Relaxed point defects in SnC2O6 (R-3)

Each is one defect in a periodic cell, named by the atoms that it adds and removes. Nearby atoms may have rearranged, and its site needn't be the most stable one. Unless it was free, the lattice is the bulk crystal's, which may come from another functional.

One interstitial H atom (C16HO48Sn8, charge +1), loosely relaxed in r2SCAN+rVV10:
73
Lattice="-4.7427 -8.2146 0 -9.4854 0 0 -4.7427 -2.7382 -10.3718" pbc="T T T"
O -8.341 -9.565 -9.054
C -16.536 -9.588 -9.017
O -15.878 -8.487 -8.994
O -13.513 -4.369 -8.952
O -11.181 -2.505 -9.013
O -13.112 -9.476 -8.921
C -11.831 -9.549 -8.908
O -11.137 -8.455 -8.889
O -13.608 -6.594 -8.894
O -8.868 -6.627 -8.933
C -14.207 -5.455 -8.918
C -9.464 -5.481 -8.906
O -6.005 -5.394 -8.93
O -8.777 -4.4 -8.943
O -6.503 -2.476 -8.937
O -10.749 -5.451 -8.837
Sn -9.383 -8.284 -7.878
Sn -14.236 -8.202 -7.796
Sn -7.093 -4.088 -7.79
Sn -11.845 -4.037 -7.836
O -12.929 -2.768 -6.65
O -14.803 -9.802 -6.631
O -10.05 -9.765 -6.636
O -12.53 -7.86 -6.586
O -7.81 -7.922 -6.629
O -15.314 -6.909 -6.618
C -7.109 -6.838 -6.632
O -7.709 -5.695 -6.617
O -10.191 -3.814 -6.611
O -5.432 -3.78 -6.61
O -8.196 -2.813 -6.614
C -9.475 -2.734 -6.626
C -4.73 -2.708 -6.639
C -11.911 -6.775 -6.521
O -12.391 -5.619 -6.549
O -10.546 -6.917 -6.389
H -10.105 -6.098 -6.042
C -9.495 -8.254 -3.759
C -14.238 -8.243 -3.763
O -10.78 -8.177 -3.763
O -6.036 -8.162 -3.781
O -13.526 -7.168 -3.784
O -8.792 -7.172 -3.805
O -11.291 -5.304 -3.807
O -6.551 -5.286 -3.783
C -11.867 -4.143 -3.768
O -8.415 -4.057 -3.789
C -7.128 -4.134 -3.763
O -3.664 -4.069 -3.77
O -11.158 -3.073 -3.779
O -6.423 -3.059 -3.766
O -8.918 -1.18 -3.778
O -4.171 -1.186 -3.767
Sn -11.873 -6.882 -2.587
Sn -7.127 -6.873 -2.602
Sn -9.495 -2.764 -2.594
Sn -4.757 -2.771 -2.587
O -12.448 -8.47 -1.418
O -7.708 -8.458 -1.434
O -10.197 -6.586 -1.435
O -5.455 -6.582 -1.43
O -12.952 -5.576 -1.432
O -8.211 -5.574 -1.439
C -9.496 -5.505 -1.45
C -4.753 -5.505 -1.443
O -10.081 -4.358 -1.433
O -5.333 -4.355 -1.415
O -7.832 -2.483 -1.42
O -3.085 -2.473 -1.424
O -10.583 -1.466 -1.435
O -5.841 -1.483 -1.406
C -7.126 -1.407 -1.432
C -2.383 -1.394 -1.446

One interstitial H atom (C16HO48Sn8, charge -1), loosely relaxed in r2SCAN+rVV10:
73
Lattice="-4.7427 -8.2146 0 -9.4854 0 0 -4.7427 -2.7382 -10.3718" pbc="T T T"
O -8.915 -6.642 -9.008
C -14.203 -5.474 -8.956
C -9.484 -5.486 -8.976
O -10.768 -5.413 -8.962
O -6.004 -5.396 -8.994
O -13.498 -4.398 -8.976
O -8.779 -4.411 -8.995
C -16.575 -9.572 -8.925
O -13.147 -9.556 -8.866
C -11.864 -9.577 -8.887
O -8.371 -9.508 -8.923
O -15.872 -8.493 -8.932
O -11.206 -8.478 -8.853
O -13.628 -6.622 -8.927
O -11.246 -2.505 -8.947
O -6.503 -2.492 -8.942
Sn -14.213 -8.204 -7.755
Sn -9.482 -8.2 -7.791
Sn -11.836 -4.101 -7.807
Sn -7.106 -4.105 -7.844
C -7.123 -6.842 -6.669
O -7.732 -5.712 -6.733
O -5.414 -3.801 -6.68
C -4.711 -2.72 -6.656
O -14.77 -9.819 -6.601
O -10.039 -9.793 -6.613
O -12.572 -7.893 -6.55
O -7.808 -7.928 -6.63
O -15.323 -6.884 -6.635
O -10.571 -6.902 -6.615
C -11.853 -6.826 -6.607
O -12.432 -5.673 -6.626
O -10.166 -3.827 -6.638
O -12.914 -2.799 -6.635
C -9.457 -2.754 -6.626
O -8.169 -2.846 -6.6
H -5.432 -4.788 -4.579
O -6.401 -4.959 -4.502
O -15.494 -8.352 -4.018
C -7.031 -3.909 -3.993
O -11.419 -5.311 -3.891
O -3.73 -3.965 -3.866
C -14.265 -8.335 -3.827
O -8.898 -7.103 -3.832
C -11.919 -4.135 -3.84
O -8.275 -4.062 -3.792
O -11.165 -3.093 -3.824
O -10.848 -8.197 -3.713
C -9.541 -8.174 -3.741
O -13.619 -7.193 -3.7
O -6.383 -2.851 -3.744
O -8.809 -1.224 -3.742
O -4.171 -1.109 -3.701
Sn -11.923 -6.87 -2.584
Sn -9.49 -2.777 -2.61
Sn -7.035 -6.769 -2.458
Sn -4.698 -2.668 -2.516
O -12.865 -5.405 -1.513
O -10.189 -4.349 -1.549
O -5.338 -4.317 -1.495
O -10.541 -1.439 -1.453
O -12.476 -8.466 -1.359
O -10.295 -6.573 -1.38
O -7.831 -2.484 -1.398
O -3.009 -2.509 -1.399
C -7.145 -1.392 -1.381
C -2.346 -1.386 -1.376
O -7.692 -8.496 -1.253
C -9.58 -5.487 -1.315
C -4.66 -5.429 -1.264
O -5.855 -1.45 -1.324
O -8.364 -5.541 -1.026
O -5.251 -6.447 -0.861

One interstitial H atom (C16HO48Sn8, atomic moments summing to 0.8 μB), loosely relaxed in r2SCAN+rVV10:
73
Lattice="-4.7427 -8.2146 0 -9.4854 0 0 -4.7427 -2.7382 -10.3718" pbc="T T T"
O -11.159 -8.546 -9.159
O -8.828 -6.55 -9.178
O -8.309 -9.541 -9.086
C -16.516 -9.572 -9.01
C -11.843 -9.607 -9.009
O -15.838 -8.48 -8.97
O -13.586 -6.617 -8.954
C -14.185 -5.476 -8.973
C -9.439 -5.451 -8.979
O -5.982 -5.412 -8.985
O -13.487 -4.391 -9.025
O -11.154 -2.494 -8.993
O -6.518 -2.548 -8.993
O -13.135 -9.553 -8.889
O -8.798 -4.33 -8.925
O -10.731 -5.461 -8.814
Sn -9.426 -8.216 -7.92
Sn -14.174 -8.202 -7.775
Sn -7.088 -4.114 -7.805
Sn -11.844 -4.029 -7.845
O -7.682 -5.733 -6.656
O -12.932 -2.763 -6.673
O -14.753 -9.805 -6.586
O -10.088 -9.817 -6.609
O -7.711 -7.959 -6.58
O -12.474 -7.819 -6.592
O -15.241 -6.878 -6.627
C -7.055 -6.873 -6.626
O -12.502 -5.57 -6.587
O -10.213 -3.812 -6.562
O -5.407 -3.836 -6.649
O -8.182 -2.868 -6.556
C -9.456 -2.753 -6.582
C -4.744 -2.724 -6.649
C -11.932 -6.688 -6.424
O -10.647 -6.737 -6.058
H -10.275 -5.84 -5.886
C -14.233 -8.249 -3.759
O -6.03 -8.169 -3.78
O -13.516 -7.177 -3.783
O -8.81 -7.181 -3.774
O -11.296 -5.291 -3.76
O -6.564 -5.295 -3.793
O -8.425 -4.067 -3.776
C -7.138 -4.142 -3.765
O -3.673 -4.067 -3.77
O -11.168 -3.064 -3.761
O -6.432 -3.068 -3.766
O -8.913 -1.185 -3.759
O -4.167 -1.194 -3.759
C -9.502 -8.268 -3.735
O -10.786 -8.213 -3.703
C -11.877 -4.135 -3.748
Sn -11.871 -6.891 -2.567
Sn -7.131 -6.88 -2.605
Sn -9.503 -2.772 -2.587
Sn -4.766 -2.774 -2.588
O -5.445 -6.605 -1.465
C -4.762 -5.517 -1.464
O -5.359 -4.378 -1.457
O -12.449 -8.479 -1.403
O -7.714 -8.462 -1.436
O -10.202 -6.585 -1.41
O -12.96 -5.568 -1.439
O -8.213 -5.58 -1.437
C -9.497 -5.508 -1.436
O -10.079 -4.36 -1.42
O -7.834 -2.489 -1.422
O -3.092 -2.475 -1.429
O -10.59 -1.467 -1.434
O -5.843 -1.497 -1.387
C -7.128 -1.414 -1.419
C -2.39 -1.397 -1.446
